Relaxed point defects in Nb4C2Cu (P63/mmc)

Each is one defect in a periodic cell, named by the atoms that it adds and removes. Nearby atoms may have rearranged, and its site needn't be the most stable one. Unless it was free, the lattice is the bulk crystal's, which may come from another functional.

One C vacancy (C27Cu14Nb56), relaxed in r2SCAN:
97
Lattice="-7.8328 -2.7134 0 6.2663 -5.4267 0 0 0 23.1062" pbc="T T T"
Nb 0.054 -7.205 1.215
Nb 4.646 -4.491 1.215
Nb -0.001 -1.871 1.215
Nb -1.577 -4.556 1.284
Nb -4.724 -4.497 1.284
Nb 1.567 -4.522 1.291
Nb -3.099 -1.801 1.284
C -3.149 -5.421 2.503
C 0.001 -5.428 2.512
C 3.134 -5.425 2.512
C -4.687 -2.703 2.503
C -1.564 -2.729 2.503
C 1.564 -2.714 2.512
Nb -1.57 -6.365 3.692
Nb 1.551 -6.346 3.729
Nb -6.294 -3.598 3.692
Nb -3.133 -3.618 3.747
Nb -0.005 -3.597 3.729
Nb 3.153 -3.624 3.729
Nb -1.536 -0.89 3.692
Cu -0.148 -7.318 5.768
Cu -1.509 -4.768 5.76
Cu 4.845 -4.609 5.768
Cu 1.567 -4.522 5.764
Cu -4.941 -4.45 5.76
Cu -2.95 -1.636 5.76
Cu 0.003 -1.64 5.768
Nb 1.556 -6.347 7.789
Nb -3.133 -3.618 7.769
Nb -0.008 -3.601 7.789
Nb 3.152 -3.619 7.789
Nb -1.565 -6.346 7.882
Nb -6.28 -3.612 7.882
Nb -1.555 -0.896 7.882
C -3.138 -5.419 9.047
C 0.009 -5.421 9.042
C 3.123 -5.422 9.042
C -4.69 -2.713 9.047
C -1.571 -2.722 9.047
C 1.568 -2.724 9.042
C 0 0 9.119
Nb 0.012 -7.227 10.309
Nb -4.696 -4.523 10.277
Nb -1.568 -4.519 10.277
Nb 1.567 -4.522 10.263
Nb 4.686 -4.516 10.309
Nb -3.135 -1.812 10.277
Nb 0.002 -1.824 10.309
Nb -1.565 -6.338 12.827
Nb 1.568 -6.331 12.811
Nb -6.273 -3.615 12.827
Nb -3.133 -3.618 12.799
Nb -0.001 -3.619 12.811
Nb 3.133 -3.617 12.811
Nb -1.561 -0.9 12.827
C -3.133 -5.432 14.044
C -0.001 -5.432 14.049
C 3.138 -5.425 14.049
C -4.704 -2.711 14.044
C -1.563 -2.71 14.044
C 1.563 -2.71 14.049
C 0 0 14.08
Nb 0.006 -7.233 15.304
Nb -4.691 -4.522 15.259
Nb -1.571 -4.514 15.259
Nb 1.567 -4.522 15.256
Nb 4.695 -4.519 15.304
Nb -3.138 -1.817 15.259
Nb 0 -1.815 15.304
Cu 1.667 -6.254 17.334
Cu -1.558 -6.235 17.337
Cu -6.187 -3.674 17.337
Cu 0.016 -3.743 17.334
Cu -3.133 -3.618 17.336
Cu 3.017 -3.57 17.334
Cu -1.654 -0.945 17.337
Nb 0.009 -7.233 19.361
Nb -4.686 -4.527 19.412
Nb -1.57 -4.508 19.412
Nb 1.567 -4.522 19.417
Nb 4.693 -4.516 19.361
Nb -3.144 -1.819 19.412
Nb -0.003 -1.818 19.361
C -3.133 -5.434 20.628
C 0 -5.431 20.62
C 3.137 -5.425 20.62
C -4.706 -2.71 20.628
C -1.561 -2.71 20.628
C 1.563 -2.711 20.62
C 0 0 20.574
Nb -1.566 -6.343 21.833
Nb -6.276 -3.612 21.833
Nb -1.557 -0.899 21.833
Nb 1.564 -6.329 21.874
Nb -3.133 -3.618 21.87
Nb 0.003 -3.617 21.874
Nb 3.132 -3.621 21.874
